Relaxed structures: amorphous SiO2/HfO2 with an oxide layer of 75% Ba and 25% Be

Each slab has the added oxide between SiO2 below and HfO2 above. Learned potentials melted, quenched and relaxed it. DFT then relaxed only its middle, for up to 12 steps.

A slab (Ba6Be2Hf24O104Si24), relaxed in r2SCAN:
160
Lattice="10.5 0 0 0 10.5 0 0 0 29" pbc="T T F"
O 4.816 9.271 5.152
O 5.303 1.534 5.278
O 2.946 6.941 5.375
O 7.318 10.379 5.363
O 1.127 8.597 5.466
O 5.71 4.229 5.579
Si 5.718 0.02 5.725
O 1.994 0.681 5.795
O 0.053 6.23 5.942
O 5.503 6.865 5.86
Si 4.252 7.87 5.868
O 3.381 3.003 6.126
O 7.854 5.862 6.078
Si 1.434 7.113 6.061
O 9.991 10.393 6.069
O 0.699 2.908 6.235
Si 5.011 2.874 6.16
Si 1.025 9.971 6.294
Si 8.499 0.38 6.375
O 8.59 2.023 6.353
Si 6.28 5.552 6.366
Si 2.096 2.129 6.551
Si 9.253 5.872 6.91
Si 9.8 2.844 7.082
O 5.594 0.103 7.349
O 3.852 8.416 7.334
O 9.397 4.352 7.449
O 5.571 2.79 7.705
O 1.685 7.072 7.68
O 1.512 9.627 7.824
O 8.112 10.235 7.818
O 6.005 5.307 7.967
O 2.183 1.842 8.156
O 9.069 6.907 8.173
Si 2.499 8.381 8.216
O 10.091 1.973 8.419
Si 6.66 10.375 8.53
Si 5.738 3.947 8.843
Si 1.029 2.246 9.19
O 5.816 9.285 9.407
O 6.898 1.08 9.511
O 1.107 3.846 9.541
O 4.454 4.169 9.736
O 3.111 8.381 9.696
Si 9.201 7.029 9.825
O 6.951 3.571 9.964
O 10.364 8.123 10.204
Si 4.485 9.033 10.308
O 1.324 1.255 10.422
O 9.709 5.575 10.458
O 7.822 7.514 10.59
Si 7.156 2.115 10.663
Si 0.575 4.702 10.816
O 3.908 10.452 10.958
O 5.09 7.792 11.214
O 8.657 1.956 11.291
Si 2.417 0.514 11.426
O 1.621 5.782 11.476
Si 0.23 8.873 11.614
O 1.646 9.624 11.719
Ba 4.343 5.256 11.838
Si 6.682 7.864 11.777
O 6.142 1.704 11.887
O 9.549 9.948 11.859
O 0.357 3.611 11.962
O 6.627 9.457 12.213
Si 9.197 0.907 12.457
Be 0.95 2.321 12.549
O 2.414 1.639 12.598
O 0.336 7.749 12.781
Si 6.364 0.411 12.936
O 6.784 6.736 12.905
Si 1.364 6.436 13.033
O 10.354 1.568 13.319
Ba 8.686 4.572 13.325
O 7.911 0.742 13.425
O 2.84 6.708 13.563
O 0.421 5.567 13.984
O 5.412 0.549 14.188
Ba 3.291 1.751 15.274
Ba 4.596 6.752 15.474
Ba 9.676 7.351 15.507
Ba 7.562 1.796 15.722
O 4.73 4.151 15.762
O 8.412 4.537 15.779
O 8.721 9.744 15.921
O 1.065 10.087 16.034
Be 10.09 10.399 16.267
O 9.703 0.785 17.512
O 3.365 8.398 17.513
O 3.35 0.442 17.639
O 2.911 3.117 17.57
O 3.114 5.681 17.627
O 6.488 5.746 17.599
O 6.552 8.452 17.591
O 6.567 0.493 17.727
O 6.704 3.204 17.652
O 10.201 3.347 17.673
Hf 4.888 4.298 17.739
O 10.244 5.897 17.657
Hf 8.403 4.48 17.784
O 10.199 8.662 17.827
Hf 1.654 9.578 17.876
Hf 8.292 9.654 17.99
Hf 1.375 4.403 18.123
Hf 4.956 9.626 18.178
Hf 3.09 1.806 19.192
Hf 10.081 1.873 19.185
Hf 3.222 6.967 19.208
Hf 6.625 6.973 19.191
Hf 10.166 7.144 19.243
Hf 6.653 1.871 19.255
O 4.831 2.876 19.279
O 8.395 2.966 19.405
O 1.537 8.117 19.364
O 8.337 8.155 19.396
O 1.368 0.396 19.458
O 1.369 2.95 19.558
O 4.872 5.61 19.634
O 8.372 5.671 19.571
O 4.905 8.171 19.557
O 4.882 0.393 19.728
O 8.37 0.407 19.671
O 1.413 5.643 19.702
O 3.135 1.533 21.323
O 6.631 1.53 21.325
O 10.136 1.529 21.329
O 3.137 6.783 21.331
O 6.633 6.78 21.334
O 10.132 6.779 21.334
O 3.13 4.257 21.526
O 6.631 4.255 21.525
O 10.136 4.252 21.524
O 3.131 9.508 21.529
O 6.634 9.502 21.524
O 10.133 9.504 21.52
Hf 1.382 0.12 21.81
Hf 4.884 0.117 21.811
Hf 8.382 0.118 21.81
Hf 1.383 5.368 21.818
Hf 4.882 5.37 21.819
Hf 8.385 5.369 21.816
Hf 3.132 2.78 22.91
Hf 6.631 2.782 22.909
Hf 10.133 2.783 22.911
Hf 3.132 8.033 22.915
Hf 6.634 8.031 22.915
Hf 10.133 8.036 22.913
O 1.39 1.487 23.283
O 4.884 1.487 23.283
O 8.376 1.49 23.281
O 1.381 3.927 23.343
O 4.879 3.927 23.339
O 8.384 3.929 23.336
O 1.389 6.74 23.287
O 4.883 6.737 23.293
O 8.385 6.739 23.289
O 1.378 9.18 23.337
O 4.884 9.177 23.337
O 8.384 9.181 23.337

A slab (Ba6Be2Hf24O104Si24), relaxed in r2SCAN:
160
Lattice="10.5 0 0 0 10.5 0 0 0 29" pbc="T T F"
O 3.835 1.949 5.198
O 5.42 7.312 5.197
O 4.566 9.791 5.28
O 4.214 4.76 5.445
O 7.179 9.641 5.358
O 2.009 0.063 5.631
O 2.869 7.014 5.736
O 0.617 8.298 5.688
O 9.753 10.49 5.69
Si 3.579 0.453 5.841
O 0.619 5.64 5.824
Si 5.799 8.831 5.763
Si 4.319 6.324 5.94
O 7.817 1.751 6.047
Si 3.627 3.347 6.044
Si 8.202 0.136 6.17
O 2.006 3.444 6.221
Si 0.658 9.84 6.186
O 9.778 3.491 6.332
Si 1.352 7.005 6.284
Si 0.667 4.243 6.654
Si 8.435 2.931 7.032
O 3.978 0.544 7.419
O 4.425 3.103 7.439
O 5.976 8.555 7.356
O 4.625 6.351 7.543
O 7.401 4.099 7.555
O 0.725 9.852 7.795
O 8.092 10.269 7.764
O 1.272 7.04 7.918
Si 4.677 1.736 8.278
O 0.771 4.534 8.252
O 8.822 2.155 8.399
Si 5.634 7.336 8.369
O 6.238 1.427 8.602
Be 4.214 4.851 8.737
Si 7.788 0.97 8.813
O 6.863 6.361 8.818
Si 6.946 4.731 9.012
Si 1.444 5.805 9.009
O 2.966 5.388 9.324
Si 0.86 9.62 9.41
O 5.443 4.412 9.465
O 3.857 1.937 9.642
O 4.831 7.91 9.619
O 2.468 9.315 9.67
O 10.32 8.573 9.946
O 0.446 0.563 10.13
O 7.967 4.327 10.192
O 8.176 0.488 10.294
O 0.676 6.015 10.403
Si 3.801 8.898 10.5
O 4.724 10.249 10.774
Si 9.624 0.824 11.048
Si 4.262 1.307 11.094
O 9.672 2.475 11.207
Si 8.673 3.708 11.527
O 5.468 2.267 11.639
Ba 8.738 8.075 11.642
O 3.527 8.113 11.847
Si 0.626 5.496 11.947
Ba 4.272 5.635 12.034
O 9.604 4.89 12.137
O 3.151 1.233 12.21
O 1.811 4.559 12.386
O 9.608 0.104 12.464
O 7.624 3.215 12.639
O 6.488 7.125 12.84
O 0.525 6.877 12.852
Si 6.29 2.314 13.064
Ba 1.141 2.138 13.236
O 6.508 0.837 13.613
Ba 4.107 9.894 13.763
Si 1.323 7.496 14.122
O 1.497 9.099 14.113
O 5.58 3.245 14.201
O 2.795 6.796 14.329
Si 6.596 7.088 14.414
O 5.66 5.798 14.989
O 8.101 7.214 15.01
Ba 8.428 0.086 15.071
O 5.727 8.296 15.184
O 10.317 2.007 15.379
O 0.39 7.414 15.482
O 2.351 0.573 15.607
O 9.655 4.613 15.655
Hf 4.031 6.705 15.908
Hf 6.319 3.897 15.991
O 7.896 2.701 16.099
Si 9.487 3.088 16.195
Hf 1.402 9.527 16.174
Hf 9.366 6.385 16.411
O 3.097 8.404 16.591
Be 6.129 8.587 16.683
O 3.203 5.249 16.821
O 7.249 5.385 17.057
O 7.094 9.614 17.206
O 10.196 9.92 17.166
O 5.285 3.086 17.396
Ba 2.108 2.157 17.458
O 5.371 7.45 17.537
O 10.04 3.028 17.743
O 0.501 6.089 17.791
O 8.619 7.167 18.234
O 1.938 9.997 18.341
Hf 3.547 8.853 18.518
O 4.849 10.257 18.456
Hf 2.332 5.463 18.644
Hf 6.759 6.461 18.729
Hf 6.75 10.205 19.073
O 8.642 0.793 19.229
O 3.245 3.748 19.176
Hf 10.466 10.114 19.166
O 3.182 7.061 19.252
Hf 5.102 3.198 19.396
Hf 9.957 6.306 19.536
Hf 9.395 2.737 19.594
O 8.704 4.7 19.579
O 0.6 1.47 19.818
O 5.996 4.903 19.791
O 6.571 8.309 19.816
O 6.156 1.531 19.9
O 0.339 8.264 19.866
O 0.88 4.874 19.968
O 4.793 3.084 21.561
O 10.047 3.068 21.562
O 4.796 6.574 21.561
O 10.051 6.571 21.564
O 4.795 10.072 21.554
O 10.044 10.077 21.557
O 2.072 10.077 21.749
O 2.072 3.078 21.761
O 7.321 3.078 21.756
O 2.075 6.575 21.757
O 7.326 6.572 21.75
O 7.318 10.073 21.76
Hf 0.956 1.326 22.043
Hf 6.209 1.326 22.043
Hf 0.959 4.826 22.048
Hf 6.205 4.826 22.046
Hf 0.959 8.326 22.041
Hf 6.208 8.321 22.042
Hf 3.542 3.077 23.147
Hf 8.793 3.073 23.145
Hf 3.544 6.576 23.146
Hf 8.792 6.572 23.144
Hf 3.542 10.075 23.137
Hf 8.795 10.073 23.142
O 4.835 1.327 23.509
O 10.086 1.321 23.516
O 4.836 4.829 23.521
O 10.085 4.821 23.518
O 4.836 8.326 23.514
O 10.086 8.328 23.511
O 2.395 1.324 23.568
O 7.646 1.327 23.57
O 2.395 4.829 23.578
O 7.644 4.826 23.572
O 2.395 8.33 23.568
O 7.646 8.319 23.57

A slab (Ba6Be2Hf24O104Si24), relaxed in r2SCAN:
160
Lattice="10.5 0 0 0 10.5 0 0 0 29" pbc="T T F"
O 3.696 0.195 5.178
O 1.957 2.213 5.215
O 0.95 10.071 5.264
O 6.264 9.827 5.378
Si 2.177 0.62 5.638
O 6.562 4.452 5.646
O 9.173 5.46 5.641
O 7.103 7.134 5.551
O 8.821 9.131 5.561
O 1.336 4.87 5.732
O 0.394 7.495 5.893
Si 5.102 0.3 6.034
O 3.919 3.954 5.99
Si 7.304 8.705 6.006
Si 10.387 9.056 6.048
Si 2.313 3.588 6.082
Si 7.601 5.665 6.088
O 5.554 1.892 6.154
Si 0.138 5.901 6.242
Si 5.445 3.518 6.448
O 2.238 0.575 7.246
O 4.855 10.169 7.518
O 2.057 3.175 7.629
O 6.982 8.707 7.619
O 10.259 9.547 7.591
O 7.612 5.646 7.71
O 0.058 5.784 7.857
O 5.776 3.847 8.038
Si 1.889 1.726 8.314
O 4.657 7.613 8.423
Si 5.565 8.991 8.384
O 0.335 1.472 8.71
Si 6.919 4.729 8.842
O 2.163 6.865 8.787
Si 10.296 10.442 8.92
Si 0.815 6.085 9.243
Si 3.427 7.52 9.531
O 8.78 0.059 9.611
O 2.87 1.58 9.594
O 8.152 3.945 9.613
O 6.192 9.365 9.848
O 0.873 9.756 9.839
O 1.257 4.713 9.983
O 3.087 8.962 10.152
O 6.262 5.21 10.258
O 10.46 7.019 10.273
Si 7.64 9.797 10.498
O 3.845 6.586 10.817
Si 7.449 4.253 11.087
O 8.358 8.427 11.067
Si 3 1.534 11.213
Si 1.744 9.319 11.202
Si 1.302 4.256 11.545
Si 9.843 7.805 11.584
O 7.145 0.221 11.742
O 4.545 1.448 11.705
O 2.144 2.849 11.72
O 2.192 0.268 11.878
O 7.161 2.919 11.869
O 0.167 9.15 11.989
O 10.302 4.101 12.077
Ba 9.579 1.601 12.226
O 7.889 5.332 12.191
Ba 6.162 7.385 12.184
Si 3.071 6.641 12.292
O 2.253 8.056 12.281
O 2.067 5.385 12.409
Si 5.667 0.557 12.6
O 9.735 6.825 12.837
Be 9.357 5.211 12.868
O 5.099 9.606 12.945
O 4.131 6.613 13.471
O 6.045 1.382 13.929
Ba 6.215 3.916 14.031
O 9.217 4.648 14.365
O 9.406 1.977 14.696
Ba 3.148 9.069 14.695
Si 9.462 3.425 15.399
Ba 9.852 6.9 15.548
O 6.787 6.026 15.728
Ba 7.522 0.607 15.929
O 5.003 8.199 16.23
O 7.724 8.418 16.246
O 1.121 8.517 16.2
O 7.979 3.496 16.273
O 0.314 3.707 16.292
Si 6.417 7.455 16.398
Be 7.443 5.033 16.792
O 8.71 5.322 17.759
O 9.332 10.237 17.849
O 6.224 4.577 17.936
O 2.966 9.823 17.921
O 2.882 2.039 17.992
O 2.908 4.521 18.008
O 6.279 2.056 18.11
Hf 1.179 3.27 18.096
O 6.37 7.245 18.059
O 2.866 7.286 18.127
Hf 1.242 8.566 18.123
O 6.3 9.805 18.111
O 9.846 7.613 18.201
O 9.737 2.405 18.266
Hf 4.536 8.626 18.393
Hf 7.959 3.347 18.513
Hf 4.532 3.35 18.503
Hf 8.11 8.75 18.46
O 0.793 4.831 19.303
Hf 2.761 0.676 19.535
Hf 9.764 0.777 19.547
Hf 9.658 6.053 19.526
O 0.975 10.097 19.518
Hf 2.707 5.918 19.559
Hf 6.274 0.648 19.654
Hf 6.294 5.899 19.651
O 4.555 4.77 19.907
O 4.509 10.046 19.887
O 1.119 2.092 19.962
O 7.972 4.716 20.024
O 1.075 7.239 20.033
O 4.604 7.303 20.008
O 7.975 7.319 20.037
O 8.045 10.039 20.007
O 7.966 2.028 20.077
O 4.511 2.07 20.054
O 2.766 0.901 21.713
O 6.271 0.901 21.713
O 9.769 0.9 21.714
O 9.771 6.15 21.712
O 2.774 6.152 21.713
O 6.275 6.151 21.709
O 2.774 3.428 21.913
O 6.276 3.429 21.91
O 9.774 3.429 21.911
O 2.773 8.68 21.907
O 6.272 8.679 21.904
O 9.774 8.678 21.907
Hf 1.023 2.317 22.198
Hf 4.526 2.318 22.197
Hf 8.024 2.316 22.199
Hf 1.024 7.567 22.194
Hf 4.523 7.567 22.192
Hf 8.023 7.567 22.192
Hf 2.775 4.902 23.299
Hf 6.276 4.906 23.297
Hf 9.774 4.902 23.299
Hf 2.772 10.154 23.297
Hf 6.272 10.151 23.296
Hf 9.771 10.153 23.297
O 1.02 0.948 23.671
O 4.52 0.949 23.669
O 8.021 0.949 23.674
O 1.023 3.756 23.727
O 4.527 3.759 23.724
O 8.024 3.76 23.724
O 1.024 6.198 23.668
O 4.526 6.199 23.666
O 8.023 6.202 23.67
O 1.022 9.008 23.719
O 4.523 9.007 23.72
O 8.02 9.008 23.716

A slab (Ba6Be2Hf24O104Si24), relaxed in r2SCAN:
160
Lattice="10.5 0 0 0 10.5 0 0 0 29" pbc="T T F"
O 8.274 3.358 5.104
O 6.327 1.685 5.186
O 5.627 4.313 5.42
O 10.084 5.055 5.514
O 4.597 10.316 5.546
O 1.891 0.118 5.645
Si 6.782 3.162 5.676
O 0.167 2.249 5.819
O 9.786 10.264 5.945
Si 9.652 3.538 5.96
O 1.067 7.062 5.966
O 9.02 7.674 5.986
O 7.184 9.766 6.048
Si 5.993 0.391 6.114
O 3.271 8.268 6.186
Si 0.534 0.724 6.348
O 3.303 5.57 6.261
Si 10.114 6.482 6.324
Si 3.222 9.884 6.266
Si 8.67 9.215 6.476
Si 4.653 4.762 6.685
Si 2.508 6.942 6.678
O 6.888 3.154 7.304
O 4.352 3.371 7.522
O 9.363 3.619 7.544
O 5.704 0.952 7.637
O 5.41 5.811 7.651
O 3.261 10.345 7.818
O 9.987 6.098 7.916
O 0.81 0.624 7.978
Si 5.638 2.513 8.111
O 8.748 9.251 8.098
O 2.224 7.022 8.27
Si 9.175 4.836 8.582
O 6.569 7.898 8.596
O 7.698 5.417 8.846
Si 2.168 0.381 8.867
Si 6.348 6.304 8.851
O 2.53 2 9.172
Si 7.687 8.95 9.321
O 1.539 4.649 9.39
Si 1.934 6.245 9.645
O 5.925 2.835 9.679
O 3.845 4.224 9.77
Si 2.481 3.422 9.9
O 6.898 10.143 9.962
O 9.451 4.371 10.132
O 5.801 5.653 10.257
O 2.1 10.18 10.269
Si 5.265 4.133 10.462
O 0.686 6.789 10.527
O 8.521 8.171 10.528
O 3.231 6.604 10.572
Ba 4.72 10.217 11.03
O 2.342 3.091 11.51
Si 9.024 4.311 11.712
O 5.001 3.61 11.971
Ba 0.579 0.733 12.128
Si 0.509 6.569 12.116
Si 3.5 7.006 12.123
Si 8.605 8.414 12.145
O 9.13 2.823 12.245
O 7.561 5.009 12.212
O 10.18 5.222 12.504
O 3.587 8.526 12.524
O 4.928 6.305 12.574
O 8.701 9.92 12.648
Si 3.554 3.184 12.655
O 10.066 7.766 12.686
O 1.998 6.537 12.832
O 7.344 7.551 12.792
Si 6.534 6.125 12.947
O 3.854 1.587 13.001
O 3.14 4.037 13.883
Ba 7.989 1.431 13.974
O 2.02 0.195 14.302
Si 3.49 0.801 14.409
O 6.45 5.713 14.52
O 4.678 10.172 14.674
Ba 2.423 8.276 15.029
Ba 9.156 5.42 15.35
O 10.095 2.382 15.367
O 3.833 1.728 15.723
Be 6.097 6.745 15.66
Ba 3.868 4.303 16.163
O 6.934 1.45 16.283
O 4.67 7.03 16.31
O 7.385 7.288 16.271
O 0.431 6.886 16.41
Hf 5.186 0.394 16.533
Hf 0.121 2.338 17.163
O 1.947 3.257 17.61
O 3.662 9.865 17.556
O 9.304 3.813 17.695
O 6.11 4.089 17.762
O 9.324 8.985 17.925
O 6.043 9.35 17.869
O 9.158 1.252 18.023
Hf 7.304 2.375 18.074
Hf 7.575 7.886 18.101
O 5.412 1.563 18.232
Hf 0.299 7.479 18.227
Hf 4.295 7.767 18.161
O 2.228 8.065 18.213
O 1.212 0.929 18.649
O 8.955 6.459 18.677
O 6.044 6.799 18.901
O 3.662 6.031 19.233
Hf 2.363 9.899 19.277
Hf 2.387 2.526 19.381
Hf 5.576 4.928 19.445
Hf 9.54 4.739 19.477
O 0.854 5.936 19.508
Hf 9.166 10.314 19.453
Hf 5.573 0.064 19.57
O 7.391 1.036 19.681
O 3.625 0.931 19.813
O 7.587 3.912 19.903
O 0.479 9.088 19.927
O 0.565 3.363 20.001
O 4.031 3.615 19.971
Be 2.32 5.741 20.025
O 4.191 8.905 19.971
O 7.627 9.012 19.961
O 2.307 4.937 21.599
O 5.808 4.941 21.601
O 9.299 4.942 21.601
O 2.307 10.186 21.594
O 5.808 10.19 21.596
O 9.298 10.19 21.596
O 2.31 2.411 21.79
O 5.811 2.413 21.796
O 9.309 2.414 21.794
O 2.309 7.66 21.792
O 5.809 7.662 21.796
O 9.308 7.663 21.794
Hf 0.56 3.526 22.082
Hf 4.06 3.526 22.081
Hf 7.559 3.531 22.084
Hf 0.56 8.774 22.078
Hf 4.061 8.775 22.079
Hf 7.559 8.78 22.082
Hf 2.31 0.939 23.177
Hf 5.81 0.94 23.181
Hf 9.308 0.941 23.18
Hf 2.309 6.189 23.182
Hf 5.81 6.19 23.186
Hf 9.308 6.191 23.185
O 0.557 10.145 23.547
O 4.059 10.144 23.55
O 0.561 2.086 23.607
O 4.059 2.085 23.607
O 7.561 2.088 23.608
O 0.558 4.896 23.553
O 4.059 4.895 23.555
O 7.557 4.897 23.563
O 0.56 7.337 23.607
O 4.059 7.337 23.609
O 7.561 7.339 23.61
O 7.557 10.146 23.557

A slab (Ba6Be2Hf24O104Si24), relaxed in r2SCAN:
160
Lattice="10.5 0 0 0 10.5 0 0 0 30" pbc="T T F"
O 10.432 10.447 5.48
O 2.629 0.649 5.581
O 0.204 5.222 5.578
O 7.85 9.579 5.603
O 2.8 4.302 5.698
O 0.784 2.546 5.758
O 5.471 4.987 5.81
O 8.093 5.905 5.769
O 9.876 7.841 5.932
O 6.049 7.687 5.963
O 5.212 10.276 5.977
Si 1.084 0.961 6.062
Si 1.238 4.073 6.159
Si 9.383 9.387 6.173
O 4.524 2.376 6.293
Si 6.55 6.152 6.276
Si 9.622 6.257 6.279
Si 4.026 0.804 6.449
Si 4.257 4.004 6.393
Si 6.425 9.243 6.361
O 1.032 0.646 7.649
O 1.184 4.244 7.771
O 9.28 9.691 7.778
O 6.723 6.075 7.871
O 9.85 6.064 7.897
O 3.598 0.367 7.983
O 4.113 4.438 7.95
O 6.734 9.429 7.963
Si 8.024 10.09 8.727
Si 2.177 0.593 8.772
O 7.815 1.216 8.817
Si 0.467 5.274 8.791
O 5.628 2.714 9.097
Si 4.695 4.035 9.409
Si 6.574 6.37 9.438
O 1.944 9.624 9.502
O 10.059 4.347 9.747
O 1.455 6.184 9.696
O 5.59 7.602 9.812
O 1.922 1.675 9.931
Si 6.865 2.026 9.866
O 5.837 5.063 10.029
O 7.993 6.768 10.145
O 10.15 8.326 10.1
O 7.989 9.469 10.227
O 3.555 3.844 10.46
O 7.807 3.13 10.643
Si 0.921 9.13 10.637
Si 8.687 8.097 10.801
Si 9.309 3.638 10.945
O 6.3 1.012 10.988
Si 2.002 6.522 11.187
O 3.586 6.746 11.24
Si 1.117 1.585 11.334
O 10.149 2.283 11.312
Si 4.912 7.693 11.266
O 4.715 9.284 11.571
O 0.665 10.479 11.557
O 1.558 8.044 11.675
Si 5.605 0.098 12.146
O 9.347 4.629 12.233
O 1.44 5.453 12.275
O 5.781 6.97 12.423
O 8.836 8.03 12.393
O 1.931 2.033 12.612
Ba 4.238 3.59 12.737
O 4.568 0.987 12.941
Si 0.139 4.974 13.2
O 6.743 10.041 13.173
Ba 2.611 9.923 13.583
Ba 9.247 1.169 13.869
Be 1.582 2.606 14.127
O 0.439 3.675 14.05
Si 5.633 6.968 14.066
O 10.315 6.196 14.208
Hf 9.011 7.64 14.409
O 4.944 8.405 14.445
Be 6.043 9.501 14.416
O 4.778 5.719 14.621
O 7.148 6.913 14.63
O 10.159 9.259 14.808
O 1.098 1.361 15.042
O 2.949 3.155 14.992
O 7.225 1.989 15.436
O 3.625 0.243 15.683
O 6.448 9.963 15.828
Ba 5.742 3.837 16.305
Ba 2.76 6.125 16.332
Si 7.288 0.758 16.446
Hf 2.524 1.775 16.36
O 8.884 7.721 16.547
O 8.819 0.37 16.714
Hf 10.268 9.458 16.845
Hf 4.736 9.973 17.089
O 1.04 7.953 17.378
O 3.875 8.231 17.428
O 1.3 0.512 17.617
O 7.784 4.732 17.734
O 6.383 0.908 17.781
O 2.661 3.644 17.845
O 3.83 1.177 17.912
Hf 7.971 6.682 18.055
O 6.428 7.937 18.312
Ba 0.102 3.955 18.549
O 4.334 5.829 18.668
O 5.507 3.337 18.873
O 9.669 9.402 18.869
O 9.617 6.448 19.025
O 8.76 2.335 19.125
Hf 4.764 7.695 19.172
Hf 2.385 0.635 19.339
Hf 0.657 7.625 19.273
O 4.413 9.849 19.331
Hf 3.646 4.143 19.538
Hf 5.404 1.235 19.648
Hf 7.302 3.776 19.646
O 1.729 5.918 19.739
Hf 8.843 0.456 19.811
O 1.59 9.363 19.944
O 1.106 2.045 19.96
O 7.189 5.763 20.09
O 7.099 10.082 20.064
O 3.645 2.17 20.23
O 6.839 2.119 20.738
O 5.152 7.73 21.244
O 10.204 0.386 21.436
O 5.041 4.523 21.38
O 0.007 4.179 21.514
O 0.002 7.596 21.523
O 2.466 7.641 21.593
O 2.483 0.523 21.739
O 5.278 0.676 21.651
O 2.544 4.179 21.653
Hf 1.643 2.387 21.88
O 7.738 3.88 21.942
Hf 1.437 5.842 21.899
Hf 6.47 9.336 21.886
Hf 1.355 9.338 21.963
Hf 6.679 5.706 22.07
O 7.714 7.732 22.113
O 7.789 0.248 22.538
Hf 6.59 2.185 23.029
Hf 3.953 7.614 23.008
Hf 9.317 4.066 23.127
Hf 4.073 4.315 23.162
Hf 9.375 7.407 23.164
Hf 4.005 0.428 23.26
Hf 9.55 0.728 23.259
O 3.229 2.392 23.331
O 0.314 2.391 23.406
O 5.302 6.144 23.444
O 0.123 5.818 23.468
O 2.81 5.932 23.497
O 5.248 9.151 23.456
O 8.183 5.758 23.587
O 2.699 9.275 23.569
O 10.222 9.302 23.612
O 5.761 3.671 23.948
O 8.401 2.338 23.968
O 5.531 1.118 24.268

A slab (Ba6Be2Hf24O104Si24), relaxed in r2SCAN:
160
Lattice="10.5 0 0 0 10.5 0 0 0 29" pbc="T T F"
O 8.019 7.15 5.146
O 6.321 9.27 5.252
O 5.318 6.712 5.398
O 4.869 4.063 5.539
O 8.17 0.663 5.602
Si 6.573 7.713 5.724
O 5.598 1.404 5.774
O 0.346 6.641 5.793
Si 6.651 0.181 6.038
O 3.066 2.214 5.952
O 2.818 5.676 6.045
Si 4.449 5.534 6.139
O 0.367 1.914 6.19
Si 9.285 6.987 6.185
Si 4.62 2.615 6.271
O 8.524 3.012 6.371
Si 9.27 1.555 6.467
O 1.88 10.378 6.517
Si 1.857 1.486 6.749
Si 1.638 6.504 6.795
O 9.398 8.479 6.837
O 8.886 5.684 7.067
O 2.342 7.92 7.115
O 6.735 7.722 7.344
Si 8.494 4.187 7.483
O 6.513 10.289 7.636
O 4.791 5.529 7.734
O 9.37 0.597 7.79
Si 1.972 9.331 7.75
O 4.869 2.918 7.873
Si 9.541 9.507 8.093
O 7.057 4.287 8.184
O 2.27 1.735 8.336
O 1.124 5.967 8.262
O 9.59 3.572 8.511
Si 5.484 4.293 8.528
Si 6.81 8.898 8.454
O 0.569 9.319 8.586
O 3.149 9.835 8.742
O 8.31 9.109 9.097
O 5.576 8.639 9.486
O 3.142 7.421 9.649
Si 1.891 6.361 9.701
Si 3.951 8.826 9.754
Si 2.126 1.916 9.959
Si 9.88 3.467 10.119
O 5.189 4.48 10.088
O 0.847 2.854 10.235
O 2.558 5.037 10.292
O 3.442 2.63 10.545
O 0.716 7.012 10.592
O 9.682 4.948 10.658
O 1.887 0.577 10.857
Si 3.796 4.177 10.935
O 8.598 7.376 11.142
O 9.001 2.535 11.165
O 3.913 9.419 11.239
Si 9.841 6.419 11.296
Ba 9.754 9.656 11.707
Si 2.647 10.156 12.038
O 4.012 4.464 12.46
Ba 6.24 7.56 12.508
O 1.599 9.077 12.534
O 7.269 9.864 12.722
Si 8.958 2.56 12.819
O 10.228 6.313 12.868
O 3.273 0.554 13.22
O 7.515 1.98 13.294
O 10.066 1.449 13.375
O 9.257 3.994 13.452
Si 7.228 0.426 13.9
Si 9.319 5.578 14.091
O 7.834 6.166 14.211
O 4.633 8.603 14.285
Ba 5.215 3.31 14.363
Ba 2.049 7.261 14.458
O 5.912 0.668 14.811
Ba 1.453 3.56 14.81
O 8.476 0.071 14.902
Hf 4.041 10.351 14.942
Si 9.939 0.771 14.966
O 10.402 5.609 15.252
O 0.558 10.19 15.263
O 3.549 4.992 15.356
O 3.326 1.808 15.784
O 10.003 2.09 15.873
O 2.884 9.283 16.247
Be 4.285 4.967 16.638
Ba 6.684 7.477 16.555
Be 1.44 9.949 16.565
O 5.186 3.791 17.276
O 1.3 3.424 17.545
O 1.403 0.795 17.608
O 4.434 6.191 17.567
O 8.2 3.54 17.703
O 8.604 6.189 17.706
O 1.024 8.829 17.672
O 8.247 1.09 17.822
Hf 2.988 2.154 17.752
O 4.852 1.148 17.851
Hf 9.934 2.402 17.916
O 1.38 6.366 17.866
O 8.357 8.8 17.931
Hf 3.067 7.701 18.096
O 4.941 8.732 18.122
Hf 6.563 2.329 18.153
Hf 9.992 7.529 18.265
O 3.203 3.76 19.136
Hf 1.407 4.844 19.181
Hf 8.296 4.962 19.232
Hf 4.884 5.016 19.284
Hf 1.229 10.143 19.33
Hf 4.658 10.249 19.303
Hf 8.447 10.222 19.27
O 10.1 3.814 19.381
O 10.091 1.062 19.622
O 6.466 3.589 19.629
O 2.909 9.012 19.57
O 6.557 0.688 19.707
O 2.986 1.036 19.666
O 6.56 6.172 19.704
O 3.15 6.281 19.768
O 10.05 6.258 19.815
O 10.087 8.984 19.755
O 1.31 5.081 21.411
O 4.806 5.082 21.414
O 8.315 5.085 21.414
O 1.306 10.332 21.406
O 4.816 10.333 21.407
O 8.31 10.334 21.407
O 1.314 2.36 21.595
O 4.809 2.361 21.6
O 8.312 2.36 21.6
O 1.311 7.606 21.604
O 4.811 7.608 21.602
O 8.309 7.609 21.602
Hf 3.061 1.242 21.885
Hf 6.56 1.243 21.888
Hf 10.062 1.241 21.887
Hf 3.06 6.489 21.897
Hf 6.559 6.492 21.894
Hf 10.06 6.49 21.896
Hf 1.313 3.825 22.992
Hf 4.81 3.825 22.995
Hf 8.313 3.825 22.993
Hf 1.31 9.076 22.991
Hf 4.811 9.077 22.991
Hf 8.31 9.08 22.991
O 3.06 2.672 23.42
O 6.56 2.679 23.416
O 10.064 2.676 23.413
O 3.056 5.116 23.37
O 6.561 5.119 23.365
O 10.065 5.118 23.371
O 3.063 7.926 23.422
O 6.559 7.929 23.42
O 10.059 7.928 23.419
O 3.058 10.366 23.353
O 6.562 10.372 23.363
O 10.06 10.37 23.362
